Relaxed structures: amorphous Ge25Ga15Si5S55

A learned potential made each cell by melting and quenching, and set its density. DFT then relaxed only the atoms.

A cell of the glass (12 Ga, 20 Ge, 44 S and 4 Si atoms), relaxed in r2SCAN-D3:
80
Lattice="12.491 0 0 0 12.491 0 0 0 12.491" pbc="T T T"
Ga 4.608 5.628 0.076
Si 9.107 9.562 0.068
S 3.816 9.836 0.07
Ge 5.657 11.331 0.271
Ge 3.181 1.838 0.427
S 10.884 8.38 0.4
S 9.422 11.584 0.511
Si 7.659 3.685 0.583
S 9.664 4.267 1.015
S 7.508 8.67 1.143
S 2.932 6.614 1.262
S 7.002 1.874 1.424
Ge 0.58 5.742 1.449
Ge 11.643 11.426 1.402
S 11.742 1.396 1.583
S 6.288 5.06 1.596
Ga 3.707 8.615 2.003
Ge 5.227 3.001 2.471
S 1.509 3.832 2.646
Ge 2.925 12.033 2.62
S 1.959 9.747 2.885
Ga 7.593 9.355 3.258
Ge 0.272 1.982 3.523
S 5.265 8.848 3.703
S 7.369 11.599 3.689
Ge 5.096 11.171 3.986
S 9.299 2.139 4.23
S 1.991 0.7 4.332
S 4.27 5.643 4.255
Ga 2.136 5.101 4.519
S 8.999 8.183 4.649
S 0.53 6.745 4.733
Ga 1.148 9.042 4.919
S 12.003 10.588 4.919
S 5.847 2.346 5
S 7.669 5.218 5.02
Ge 11.219 3.003 5.364
Si 7.862 3.124 5.364
Ga 4.612 4.182 5.907
Ga 10.428 9.513 5.976
S 5.424 11.169 6.238
Ge 7.596 12.197 6.243
Ge 11.09 6.011 6.318
S 2.343 3.697 6.368
Ge 7.406 8.361 6.607
S 2.736 9.052 6.649
S 11.389 1.372 6.942
Si 7.426 5.152 7.17
S 8.72 10.311 7.264
S 8.281 3.197 7.478
S 11.48 8.119 7.531
S 5.408 5.101 7.8
Ge 3.545 11.168 7.792
Ge 2.102 5.579 7.988
S 8.531 6.718 8.027
Ga 1.032 9.051 8.176
S 12.193 4.911 8.319
S 0.621 11.196 8.488
Ga 12.112 2.509 8.69
S 5.027 9.6 9.1
S 7.087 12.462 9.261
S 1.661 1.944 9.504
Ge 5.499 1.541 9.707
Ga 2.302 4.118 10.042
Ge 11.397 11.055 10.015
S 1.628 7.952 10.13
Ga 11.567 5.919 10.423
S 8.417 9.235 10.531
Ge 6.61 10.637 10.513
S 10.982 2.109 10.732
Ga 3.845 8.444 10.722
Ge 11.634 8.436 10.7
S 7.673 3.744 10.945
S 5.339 6.814 10.876
Ge 9.924 4.184 11.26
S 4.325 0.365 11.373
S 3.991 3.653 11.592
S 0.63 4.737 11.744
S 0.419 11.681 11.79
Ge 0.595 1.534 11.871

A cell of the glass (12 Ga, 20 Ge, 44 S and 4 Si atoms), relaxed in r2SCAN-D3:
80
Lattice="12.491 0 0 0 12.491 0 0 0 12.491" pbc="T T T"
Ga 9.613 8.694 0.002
S 10.278 10.924 0.188
Ge 1.918 1.111 0.293
S 10.349 1.799 0.322
Ge 0.755 4.083 0.985
S 1.035 6.39 0.979
Ge 5.383 0.244 1.055
S 3.896 8.832 1.097
S 2.921 3.104 1.192
Ge 12.221 1.752 1.481
Ge 3.54 6.42 1.598
Ge 8.659 5.734 1.686
S 3.01 12.197 1.828
S 10.052 7.768 2.04
S 0.594 9.81 2.182
Si 2.668 10.102 2.336
S 6.401 11.161 2.397
S 7.808 1.74 2.463
Ga 12.332 7.644 2.516
S 10.244 4.553 2.943
S 11.565 1.121 3.447
Ga 9.661 2.344 3.526
Si 7.217 0.132 3.725
S 6.943 7.885 4.09
S 3.606 10.239 4.212
S 6.084 4.497 4.4
S 0.573 4.146 4.532
S 8.882 11.644 4.616
Ge 3.585 5.115 4.737
S 12.325 7.476 4.798
S 2.312 1.095 4.864
Ga 5.124 8.673 5.118
S 5.831 0.844 5.18
Ge 9.683 5.122 5.178
Ge 7.31 6.109 5.44
S 12.372 11.27 5.636
S 9.176 2.892 5.726
Ge 1.668 8.815 5.74
Ga 6.795 2.783 5.787
Si 1.628 2.861 5.852
S 3.722 7.163 6.089
Ge 12.079 5.508 6.158
Si 1.275 0.155 6.46
Ga 8.051 10.928 6.567
S 3.201 3.933 6.718
S 5.846 10.165 6.837
S 9.574 9.14 6.926
S 0.341 1.919 7.301
Ga 11.5 10.224 7.421
S 2.782 11.832 7.723
S 6.565 3.503 7.929
Ge 6.416 5.972 7.886
S 0.516 8.642 8.098
S 7.799 0.025 8.17
S 8.716 6.193 8.818
Ge 6.08 8.833 8.77
Ga 2.047 10.098 8.918
Ge 8.884 8.488 9.173
S 11.383 11.761 9.157
Ge 5.364 1.927 9.343
S 9.895 2.595 9.259
S 3.755 8.639 9.56
Ge 9.38 0.462 9.685
S 3.263 3.182 9.875
Ge 1.418 1.831 10.2
Ge 7.066 10.343 10.598
S 10.97 8.195 10.67
Ge 7.538 5.782 10.926
Ga 11.664 10.341 10.941
S 0.394 3.924 11.143
S 1.473 10.742 11.099
Ga 10.632 3.339 11.225
S 6.26 2.821 11.361
Ga 3.583 9.763 11.529
S 5.075 11.466 11.453
Ga 4.29 3.791 11.84
Ge 8.414 12.203 11.906
S 9.634 5.313 11.995
S 4.383 6.018 12.037
S 7.443 8.309 11.954

A cell of the glass (12 Ga, 20 Ge, 44 S and 4 Si atoms), relaxed in r2SCAN-D3:
80
Lattice="12.491 0 0 0 12.491 0 0 0 12.491" pbc="T T T"
S 0.811 9.407 0.118
Ga 6.381 0.965 0.22
Si 9.096 2.296 0.239
S 12.203 6.189 0.341
Ge 1.197 11.598 0.399
Ga 12.24 3.906 0.561
Ge 2.237 5.967 0.672
S 8.481 0.452 1.059
S 3.222 11.802 1.309
S 8.617 4.036 1.411
Ga 4.09 9.735 1.478
Ge 7.646 8.505 1.624
S 6.279 10.491 1.591
S 12.206 0.019 1.733
S 9.639 9.763 1.765
S 5.295 2.122 1.949
Ge 2.595 2.412 2.049
Ge 6.108 4.308 2.004
S 12.205 3.251 2.756
S 2.823 4.753 2.928
S 3.416 8.411 3.171
S 10.332 6.876 3.597
Ge 9.054 3.163 3.672
Si 9.719 8.92 3.671
Ge 1.188 9.41 3.8
Ge 6.894 10.996 3.845
Ge 0.662 12.058 3.757
Ge 0.793 4.852 3.963
Ge 8.583 0.563 4.103
S 2.312 1.223 4.189
S 7.087 4.385 4.242
S 7.592 8.71 4.174
Ge 12.401 7.174 4.459
Ge 10.924 12.262 4.892
S 5.019 11.257 4.984
S 10.843 9.927 5.147
Ge 4.304 9.061 5.427
S 10.503 3.684 6.063
S 1.519 4.428 6.147
S 1.891 9.743 6.107
S 7.765 0.874 6.198
Ga 2.132 2.195 6.212
Ga 5.973 4.135 6.243
S 4.548 2.306 6.364
S 5.581 6.33 6.557
S 11.662 7.073 6.766
Ga 9.018 2.435 7.199
Ga 11.589 0.148 7.256
Ga 11.997 4.818 7.352
Ga 0.538 8.698 7.638
S 1.04 1.194 7.852
S 8.455 9.306 7.979
S 7.215 3.606 8.148
Ga 5.628 1.917 8.339
Ge 8.753 7.013 8.491
Si 5.112 6.619 8.597
S 4.517 8.682 8.606
S 11.828 10.475 8.598
S 10.194 1.34 8.811
S 6.401 12.324 8.996
S 3.732 5.115 9.14
Si 9.928 9.776 9.403
S 11.791 4.587 9.533
S 1.433 7.671 9.566
Ge 2.721 11.586 9.659
Ga 8.456 0.376 9.914
S 4.098 2.024 10.05
S 6.729 6.717 10.047
S 10.122 7.838 10.395
Ge 6.008 9.049 10.379
Ga 12.115 6.548 10.506
Ge 2.325 9.372 10.928
Ge 4.897 12.44 10.939
S 1.212 0.205 10.986
S 9.345 11.075 10.969
S 7.709 2.345 11.087
Ge 4.367 4.129 11.153
S 11.041 2.371 11.956
S 4.149 8.412 12.011
S 2.012 3.923 12.063

A cell of the glass (12 Ga, 20 Ge, 44 S and 4 Si atoms), relaxed in r2SCAN-D3:
80
Lattice="12.491 0 0 0 12.491 0 0 0 12.491" pbc="T T T"
Ga 3.28 9.711 0.004
S 10.997 11.156 0.004
S 11.01 2.395 0.084
S 1.973 2.39 0.424
Ge 1.599 4.709 0.405
Ge 11.546 4.544 0.963
Si 7.264 3.595 1.128
S 7.109 5.651 1.103
S 2.026 7.982 1.053
S 9.586 8.107 1.092
S 5.391 2.573 1.448
S 3.759 11.06 1.744
Ge 10.834 9.93 1.917
S 7.287 11.754 1.991
S 5.66 8.058 2.335
S 2.778 5.096 2.408
Ge 10.015 6.116 2.449
S 8.598 2.721 2.466
Ge 0.51 8.855 2.477
Ga 1.192 1.876 2.626
Ga 3.511 7.336 2.719
Ga 5.638 10.351 2.705
S 0.568 12.204 2.81
Ga 6.895 1.277 2.932
S 12.086 3.424 3.136
Ge 7.135 6.346 3.427
S 12.053 6.998 3.521
S 3.042 2.197 3.907
Ga 0.947 5.147 3.86
Ge 9.145 10.487 3.893
Ge 1.926 9.633 4.304
S 10.004 0.011 4.615
S 5.385 5.005 4.628
Ge 12.148 12.099 4.85
S 2.919 7.715 4.852
S 5.598 10.767 5.042
S 6.348 1.566 5.117
Ge 3.398 11.237 5.372
Si 6.559 3.605 5.747
S 0.152 10.104 5.734
Ge 3.286 3.801 5.811
S 8.537 4.324 5.851
Ge 2.962 1.127 5.965
S 1.334 4.893 6.008
S 7.63 7.873 6.231
Ge 9.725 9.181 6.164
S 0.589 1.026 6.373
Ga 6.585 9.802 6.969
S 8.565 11.021 7.261
Ga 8.337 5.946 7.419
S 10.705 6.046 7.676
Ge 2.828 10.648 7.693
S 5.787 3.184 7.76
S 4.315 6.357 7.949
Ge 11.185 8.367 8.208
S 2.004 8.711 8.354
Ge 1.4 0.182 8.591
S 5.061 10.266 8.591
S 10.175 2.719 8.914
Si 5.551 4.972 8.92
Ga 4.007 8.216 9.267
S 11.824 11.278 9.261
Ge 11.129 4.639 9.438
S 7.406 5.828 9.445
Ga 9.416 11.029 9.434
S 0.798 3.963 9.779
S 9.21 8.744 9.754
S 4.458 4.273 10.692
Ge 2.459 5.648 10.666
S 8.343 12.483 10.706
Ga 9.389 1.958 10.888
Ge 0.382 1.837 11.164
S 0.079 8.3 11.174
Si 12.489 10.404 11.156
S 10.284 5.506 11.305
Ga 10.4 7.806 11.45
S 4.573 8.202 11.43
S 1.931 11.221 11.379
S 7.515 3.176 11.499
Ge 5.432 1.982 11.578

A cell of the glass (12 Ga, 20 Ge, 44 S and 4 Si atoms), relaxed in r2SCAN-D3:
80
Lattice="12.491 0 0 0 12.491 0 0 0 12.491" pbc="T T T"
S 2.758 5.705 0.034
Ge 11.069 0.15 0.06
Ga 1.991 0.567 0.248
S 7.822 8.076 0.191
S 1.12 2.648 0.492
S 11.808 7.885 0.506
Si 3.023 3.675 0.556
S 7.245 4.453 0.564
S 3.152 8.9 0.603
S 0.493 11.449 1.021
Ga 9.712 8.73 1.237
S 9.579 11.116 1.273
Ge 7.187 12.037 1.264
S 3.935 12.483 1.357
Ge 7.346 2.319 1.501
Ge 3.727 6.844 1.815
S 10.661 1.486 2.077
Ge 6.269 7.252 2.055
Ga 3.788 10.364 2.203
S 10.891 4.836 2.318
Ge 5.004 1.915 2.598
S 3.597 3.662 2.631
Ga 11.704 6.999 2.768
S 5.825 9.546 2.958
Ge 12.211 2.993 3.235
Ga 10.304 12.091 3.332
S 9.867 8.143 3.369
S 7.658 3.234 3.639
S 1.125 6.848 3.927
S 2.629 10.115 4.129
Ge 9.529 4.865 4.298
S 12.037 11.239 4.433
Ge 1.886 12.413 4.505
S 4.88 0.928 4.631
S 8.398 12.16 4.619
Ga 4.672 9.504 4.972
Ga 8.724 1.879 5.191
S 10.727 2.907 5.266
Ge 6.186 5.898 5.313
Si 0.485 6.595 5.948
S 4.666 4.442 6.218
S 4.661 7.593 6.217
Ga 5.445 2.366 6.321
S 10.944 6.909 6.314
S 7.948 8.652 6.272
S 1.15 4.648 6.472
Ge 8.914 10.648 6.481
Ge 11.353 10.644 6.578
S 5.384 10.945 6.651
S 1.685 12.151 6.785
S 7.646 2.344 7.133
S 1.438 8.157 7.148
Ga 6.133 8.877 7.566
Ge 3.538 11.654 7.88
S 11.015 12.48 7.928
Ge 7.648 4.899 8.033
Ge 11.659 8.487 7.964
S 4.546 1.214 8.266
Si 0.678 4.476 8.57
Ge 9.004 11.791 8.684
S 11.609 3.098 8.832
Ge 2.198 7.325 9.402
S 2.551 4.161 9.51
S 6.138 4.213 9.636
S 0.09 6.233 9.637
S 5.792 8.565 9.722
Ge 7.339 0.934 9.78
Ga 3.249 2.115 9.959
S 9.479 9.97 9.986
S 9.094 5.463 10.06
S 1.285 9.55 10.197
Ge 3.359 10.835 10.337
S 1.884 0.329 10.461
Ge 10.969 4.013 10.843
Ga 7.476 9.546 10.894
S 8.921 2.263 11.016
Si 7.743 4.091 11.011
S 6.685 11.671 11.575
S 4.434 2.555 11.896
Ga 0.968 9.4 12.482

A cell of the glass (12 Ga, 20 Ge, 44 S and 4 Si atoms), relaxed in r2SCAN-D3:
80
Lattice="12.491 0 0 0 12.491 0 0 0 12.491" pbc="T T T"
S 7.107 6.69 0.212
S 6.961 10.249 0.175
S 10.153 8.485 0.288
Ga 12.046 1.803 0.394
Ge 6.492 1.084 0.451
Ge 8.925 3.896 0.46
S 9.864 1.687 1.008
S 3.718 8.535 1.043
S 11.886 5.251 1.377
Ge 1.868 9.889 1.519
S 2.961 5.129 1.67
Ga 3.055 1.253 1.868
Ge 8.521 6.212 2.022
S 0.98 2.285 2.112
Si 1.07 4.475 2.387
Ga 6.226 2.431 2.559
Ge 3.078 7.16 2.637
S 3.029 11.729 2.924
S 6.687 4.797 3.036
S 1.153 8.229 3.201
Ga 9.624 1.629 3.343
S 4.123 2.402 3.553
Ge 11.208 5.864 3.576
Ge 11.473 10.889 3.558
S 7.59 0.679 3.666
Ge 5.494 9.201 3.669
Ge 7.675 7.897 3.757
S 9.061 9.795 3.918
S 11.252 0.522 4.334
S 9.77 3.78 4.291
S 0.75 4.879 4.389
S 4.324 7.233 4.461
Ge 4.007 0.364 4.876
Si 7.819 4.604 4.854
Ga 7.902 11.385 5.135
Ge 2.113 9.029 5.423
S 8.059 6.545 5.667
S 12.415 10.312 5.713
S 5.849 10.402 5.739
S 1.795 1.108 5.757
S 6.992 3.12 6.086
S 3.483 4.307 6.769
S 1.058 7.367 6.874
S 9.058 11.75 6.994
Ga 0.862 11.941 7.005
Ge 10.846 2.318 7.091
Ge 9.548 9.487 7.073
Ga 1.92 2.772 7.343
Ge 6.724 9.21 7.583
S 0.01 3.834 7.696
Ga 5.622 3.995 7.668
Ga 2.754 6.211 8.035
Ge 4.965 7.409 8.078
S 2.282 10.5 8.17
S 11.752 0.37 8.437
Ga 0.689 8.868 8.597
S 5.555 1.96 8.891
S 9.273 3.134 8.899
S 6.253 5.713 8.911
S 11.091 9.589 9.114
S 5.746 10.954 9.118
S 2.533 1.539 9.278
S 10.49 6.104 9.589
Ga 7.651 1.816 9.857
Ge 0.483 1.252 10.085
S 8.082 8.758 10.06
S 4.316 8.11 10.228
Ge 3.678 10.364 10.313
S 8.644 12.348 10.401
Ge 2.651 6.367 10.608
Si 7.325 10.708 10.596
Ge 4.132 2.929 10.684
Ge 10.143 4.244 10.697
Ga 11.114 7.925 10.765
S 0.99 8.129 10.76
S 12.339 3.222 11.071
S 7.024 3.06 11.7
S 0.387 12.446 11.853
Si 8.1 8.46 12.176
S 4.116 1.089 12.33
